Relaxed structures: P-4m2 Si3Ge(110) [diamond structure (100)] on Cmcm AgCuS(010)

2 cells of Si3Ge(110) on 2 of AgCuS(010), with [1-11] along [100]; the film is strained by +4.6% and +1.5% in the plane and −2.7% along its normal. The learned potential PET-MAD placed the film on the substrate, for up to three pairs of terminations. DFT then relaxed up to 6 Å on each side of the interface, with the rest of the substrate held and the rest of the film rigid, and the same atoms of each slab alone.

The interface (Ag28Cu28Ge18H8S28Si54), relaxed in r2SCAN+rVV10:
164
Lattice="7.8679 0 0 0 8.1124 0 0 0 61.44" pbc="T T F"
S 0.013 6.081 6.829
S 3.947 6.081 6.829
Cu 1.98 6.078 7.886
Cu 5.914 6.078 7.886
Ag 0.013 4.114 8.25
Ag 3.947 4.114 8.25
Ag 0.008 8.044 8.254
Ag 3.942 8.044 8.254
Cu 1.973 2.011 8.781
Cu 5.907 2.011 8.781
S 0.005 2.028 9.536
S 3.939 2.028 9.536
S 1.974 6.084 10.231
S 5.908 6.084 10.231
Cu 0.008 6.078 11.31
Cu 3.942 6.078 11.31
Ag 1.974 4.082 11.633
Ag 5.908 4.082 11.633
Ag 1.966 8.078 11.647
Ag 5.9 8.078 11.647
Cu 3.933 2.024 11.859
Cu 7.867 2.024 11.859
S 1.967 2.028 12.952
S 5.901 2.028 12.952
S 0 6.084 13.588
S 3.934 6.084 13.588
Cu 1.967 6.084 14.674
Cu 5.901 6.084 14.674
Ag 0 0 14.95
Ag 3.934 0 14.95
Ag 0 4.056 14.95
Ag 3.934 4.056 14.95
Cu 1.967 2.028 15.226
Cu 5.901 2.028 15.226
S 0 2.028 16.311
S 3.934 2.028 16.311
S 1.967 6.084 16.948
S 5.901 6.084 16.948
Cu 0 6.084 18.033
Cu 3.934 6.084 18.033
Ag 1.967 0 18.309
Ag 5.901 0 18.309
Ag 1.967 4.056 18.309
Ag 5.901 4.056 18.309
Cu 0 2.028 18.585
Cu 3.934 2.028 18.585
S 1.967 2.028 19.67
S 5.901 2.028 19.67
S 0 6.084 20.307
S 3.934 6.084 20.307
Cu 1.967 6.084 21.392
Cu 5.901 6.084 21.392
Ag 0 0 21.668
Ag 3.934 0 21.668
Ag 0 4.056 21.668
Ag 3.934 4.056 21.668
Cu 1.967 2.028 21.944
Cu 5.901 2.028 21.944
S 0 2.028 23.029
S 3.934 2.028 23.029
S 1.967 6.084 23.666
S 5.901 6.084 23.666
Ag 2.006 0.218 24.704
Cu 3.948 5.966 24.66
Ag 5.732 0.032 25.012
Cu 0.07 6.375 24.965
Ag 6.23 4.162 25.097
Ag 1.682 4.157 25.173
Cu 7.845 1.996 25.301
Cu 3.862 2.125 25.307
S 5.846 2.102 26.338
S 1.92 2.074 26.424
Ag 3.995 4.283 26.878
S 3.797 6.765 26.852
Cu 1.634 6.896 27.102
S 7.361 7.038 27.092
Cu 5.995 1.799 28.567
Cu 6.946 5.615 28.747
Ag 0.797 0.71 28.891
S 7.772 3.481 28.905
Si 3.181 7.215 29.03
Ag 1.806 5.087 29.175
S 4.014 3.498 29.277
Cu 3.434 1.341 29.406
Ag 5.581 7.636 29.63
Si 6.024 3.665 30.227
Si 6.06 5.771 31.14
Si 2.02 0.755 31.207
Ge 6.06 1.499 31.157
Ge 2.124 6.4 31.361
Si 3.997 1.475 32.433
Si 0.153 1.433 32.517
Si 4.109 5.629 32.497
Si 0.102 5.699 32.508
Si 4.014 3.548 33.733
Ge 0.169 3.567 33.749
Si 0.097 7.624 33.919
Ge 4.079 7.628 33.877
Si 6.002 3.583 35.109
Si 2.111 3.547 35.167
Si 2.078 7.648 35.213
Si 6.034 7.606 35.252
Si 2.087 1.542 36.521
Ge 6.02 1.54 36.507
Ge 2.086 5.596 36.507
Si 6.021 5.598 36.521
Si 0.138 1.508 37.864
Si 4.034 1.575 37.865
Si 0.1 5.631 37.865
Si 4.072 5.564 37.864
Ge 0.119 3.568 39.168
Si 4.054 3.57 39.182
Si 0.12 7.626 39.182
Ge 4.053 7.624 39.168
Si 2.105 3.536 40.526
Si 6.001 3.603 40.527
Si 6.039 7.592 40.526
Si 2.067 7.659 40.527
Si 2.087 1.542 41.844
Ge 6.02 1.54 41.83
Ge 2.086 5.596 41.83
Si 6.021 5.598 41.844
Si 0.138 1.508 43.188
Si 4.034 1.575 43.189
Si 0.1 5.631 43.189
Si 4.072 5.564 43.188
Ge 0.119 3.568 44.492
Si 4.054 3.57 44.506
Si 0.12 7.626 44.506
Ge 4.053 7.624 44.492
Si 2.105 3.536 45.849
Si 6.039 7.592 45.849
Si 6.001 3.603 45.85
Si 2.067 7.659 45.85
Si 2.087 1.542 47.167
Ge 6.02 1.54 47.153
Ge 2.086 5.596 47.153
Si 6.021 5.598 47.167
Si 0.142 1.526 48.518
Si 4.032 1.566 48.51
Si 0.098 5.622 48.51
Si 4.076 5.582 48.518
Ge 0.123 3.583 49.835
Si 4.059 3.567 49.819
Si 0.125 7.623 49.819
Ge 4.056 7.639 49.835
Si 2.123 3.572 51.182
Si 5.994 3.581 51.185
Si 2.06 7.637 51.185
Si 6.057 7.628 51.182
Si 2.03 1.551 52.447
Si 5.964 5.607 52.447
Ge 6.124 1.547 52.497
Ge 2.19 5.603 52.497
H 3.195 1.524 53.369
H 7.129 5.58 53.369
H 4.96 1.519 53.485
H 1.026 5.575 53.485
Si 0.182 1.589 53.841
Si 4.116 5.645 53.841
H 0.184 0.398 54.737
H 0.18 2.818 54.684
H 4.118 4.454 54.737
H 4.114 6.874 54.684

The strained slab of P-4m2 Si3Ge(110) [diamond structure (100)] alone (Ge18H8Si54), relaxed in r2SCAN+rVV10:
80
Lattice="7.8679 0 0 0 8.1124 0 0 0 38.4" pbc="T T F"
Si 4.912 3.717 6.932
Si 3.214 7.779 6.852
Ge 6.021 2.045 8.156
Ge 2.126 6.182 8.185
Si 2.105 1.038 8.302
Si 6.046 5.159 8.285
Si 0.119 1.523 9.519
Si 4.053 1.605 9.544
Si 4.081 5.605 9.544
Si 0.145 5.663 9.524
Ge 0.23 3.591 10.861
Si 4.032 3.605 10.902
Si 0.05 7.651 10.894
Ge 4.112 7.661 10.892
Si 6.041 3.623 12.206
Si 2.073 7.679 12.213
Si 2.142 3.569 12.307
Si 6.036 7.625 12.313
Si 2.107 1.569 13.595
Ge 6.039 1.567 13.581
Ge 2.106 5.624 13.581
Si 6.041 5.625 13.595
Si 0.158 1.536 14.938
Si 4.054 1.603 14.939
Si 4.091 5.592 14.938
Si 0.12 5.659 14.939
Ge 0.139 3.596 16.242
Ge 4.072 7.652 16.242
Si 4.074 3.597 16.256
Si 0.14 7.653 16.256
Si 2.125 3.564 17.6
Si 6.021 3.631 17.601
Si 6.058 7.62 17.6
Si 2.087 7.687 17.601
Si 2.107 1.569 18.918
Ge 6.039 1.567 18.904
Ge 2.106 5.624 18.904
Si 6.041 5.625 18.918
Si 0.158 1.536 20.262
Si 4.054 1.603 20.263
Si 4.091 5.592 20.262
Si 0.12 5.659 20.263
Ge 0.139 3.596 21.566
Si 4.074 3.597 21.58
Si 0.14 7.653 21.58
Ge 4.072 7.652 21.566
Si 2.125 3.564 22.923
Si 6.021 3.631 22.924
Si 6.058 7.62 22.923
Si 2.087 7.687 22.924
Si 2.107 1.569 24.241
Ge 6.039 1.567 24.227
Ge 2.106 5.624 24.227
Si 6.041 5.625 24.241
Si 0.162 1.553 25.592
Si 4.051 1.594 25.584
Si 0.118 5.65 25.584
Si 4.096 5.609 25.592
Ge 0.142 3.61 26.909
Si 4.079 3.595 26.893
Si 0.145 7.651 26.893
Ge 4.076 7.666 26.909
Si 2.142 3.599 28.256
Si 6.013 3.608 28.259
Si 2.079 7.664 28.259
Si 6.076 7.655 28.256
Si 2.049 1.578 29.521
Si 5.983 5.634 29.521
Ge 6.143 1.574 29.571
Ge 2.209 5.63 29.571
H 3.215 1.551 30.443
H 7.149 5.607 30.443
H 4.979 1.546 30.559
H 1.045 5.603 30.559
Si 0.202 1.616 30.915
Si 4.136 5.673 30.915
H 0.204 0.426 31.811
H 0.199 2.845 31.758
H 4.138 4.482 31.811
H 4.133 6.901 31.758
